Relaxed structures from a DFT study of Ti at the Σ5 (210)[001] symmetric tilt grain boundary in bcc Mo

They can include metastable forms and reference structures, such as a clean host or a free molecule. Learned potentials proposed many of the starting structures, and made any amorphous part.

A bicrystal and its third vector (Mo145Ti), relaxed in r2SCAN:
146
Lattice="12.6031 0 0.0013 0 7.0453 -0.0013 0.0027 -0.0049 26.1925" pbc="T T T"
Mo 9.472 1.679 0.009
Mo 4.421 1.767 0.121
Mo 6.981 1.769 0.294
Mo 2.403 4.187 1.034
Mo 5.537 4.223 1.046
Mo 8.644 4.183 1.038
Mo 11.812 4.156 1.012
Mo 0.782 6.448 1.398
Mo 10.293 6.404 1.429
Mo 7.126 6.348 1.507
Mo 3.923 6.38 1.472
Mo 11.825 1.421 2.281
Mo 2.435 1.41 2.369
Mo 5.536 1.386 2.479
Mo 8.665 1.397 2.458
Mo 0.815 3.528 3.025
Mo 10.244 3.528 3.04
Mo 3.978 3.537 3.069
Mo 7.097 3.529 3.091
Mo 2.386 5.663 3.7
Mo 5.533 5.656 3.745
Mo 8.685 5.655 3.724
Mo 11.84 5.666 3.667
Mo 0.808 0.692 4.401
Mo 3.954 0.697 4.447
Mo 10.271 0.688 4.422
Mo 7.11 0.696 4.468
Mo 2.388 2.833 5.146
Mo 11.837 2.828 5.112
Mo 5.534 2.838 5.196
Mo 8.681 2.833 5.18
Mo 0.809 4.935 5.813
Mo 3.959 4.945 5.841
Mo 10.26 4.934 5.825
Mo 7.108 4.944 5.858
Mo 2.384 0.002 6.532
Mo 11.837 0 6.514
Mo 5.532 0.007 6.601
Mo 8.687 -0.001 6.558
Mo 0.806 2.099 7.233
Mo 10.264 2.098 7.246
Mo 3.953 2.118 7.265
Mo 7.115 2.116 7.279
Mo 2.388 4.224 7.929
Mo 11.837 4.211 7.898
Mo 5.535 4.208 7.994
Mo 8.681 4.225 7.958
Mo 0.808 6.348 8.631
Mo 10.258 6.347 8.646
Mo 3.958 6.342 8.666
Mo 7.117 6.341 8.684
Mo 2.396 1.388 9.37
Ti 5.537 1.38 9.449
Mo 8.675 1.383 9.39
Mo 11.836 1.386 9.356
Mo 0.793 3.514 10.006
Mo 10.278 3.507 10.022
Mo 3.944 3.521 10.067
Mo 7.121 3.522 10.08
Mo 11.835 5.651 10.611
Mo 2.362 5.643 10.657
Mo 8.729 5.634 10.718
Mo 5.535 5.641 10.828
Mo 0.829 0.696 11.593
Mo 10.229 0.669 11.62
Mo 3.986 0.611 11.697
Mo 7.086 0.585 11.723
Mo 8.715 2.848 12.063
Mo 11.836 2.811 12.053
Mo 2.34 2.856 12.057
Mo 5.517 2.897 12.078
Mo 0.612 5.277 12.819
Mo 10.646 5.265 12.938
Mo 3.09 5.337 13.125
Mo 8.144 5.271 13.208
Mo 5.591 5.269 13.395
Mo 3.962 2.843 14.135
Mo 7.064 2.813 14.14
Mo 0.797 2.884 14.108
Mo 10.204 2.854 14.129
Mo 2.317 0.639 14.531
Mo 11.818 0.596 14.494
Mo 5.488 0.692 14.617
Mo 8.68 0.655 14.562
Mo 0.788 5.62 15.385
Mo 10.17 5.628 15.451
Mo 3.939 5.644 15.558
Mo 7.066 5.649 15.577
Mo 2.363 3.509 16.139
Mo 11.794 3.512 16.121
Mo 5.506 3.509 16.19
Mo 8.628 3.5 16.162
Mo 0.767 1.375 16.761
Mo 3.92 1.382 16.823
Mo 7.073 1.381 16.838
Mo 10.221 1.375 16.792
Mo 2.335 6.346 17.521
Mo 8.654 6.34 17.543
Mo 11.798 6.344 17.495
Mo 5.497 6.341 17.57
Mo 0.768 4.209 18.209
Mo 10.222 4.207 18.232
Mo 3.92 4.205 18.272
Mo 7.073 4.201 18.294
Mo 2.344 2.102 18.921
Mo 8.648 2.095 18.941
Mo 11.798 2.102 18.905
Mo 5.497 2.095 18.962
Mo 0.769 7.04 19.606
Mo 10.22 7.036 19.629
Mo 3.92 7.039 19.659
Mo 7.074 7.037 19.683
Mo 2.344 4.936 20.346
Mo 11.797 4.934 20.329
Mo 5.497 4.929 20.385
Mo 8.647 4.927 20.368
Mo 0.769 2.829 20.996
Mo 10.222 2.824 21.02
Mo 3.92 2.824 21.055
Mo 7.071 2.822 21.083
Mo 2.35 0.69 21.744
Mo 11.796 0.688 21.722
Mo 5.499 0.685 21.793
Mo 8.638 0.684 21.769
Mo 0.77 5.65 22.451
Mo 10.22 5.649 22.47
Mo 3.919 5.656 22.495
Mo 7.069 5.659 22.532
Mo 2.327 3.53 23.123
Mo 11.812 3.52 23.102
Mo 5.488 3.52 23.168
Mo 8.661 3.521 23.151
Mo 0.769 1.379 23.71
Mo 10.243 1.387 23.744
Mo 3.871 1.4 23.819
Mo 7.076 1.415 23.919
Mo 11.779 6.337 24.685
Mo 2.378 6.369 24.718
Mo 5.526 6.431 24.793
Mo 8.616 6.398 24.76
Mo 0.769 4.216 25.148
Mo 7.091 4.145 25.183
Mo 3.899 4.18 25.159
Mo 10.263 4.17 25.153
Mo 11.96 1.756 25.905
Mo 1.921 1.763 26.055
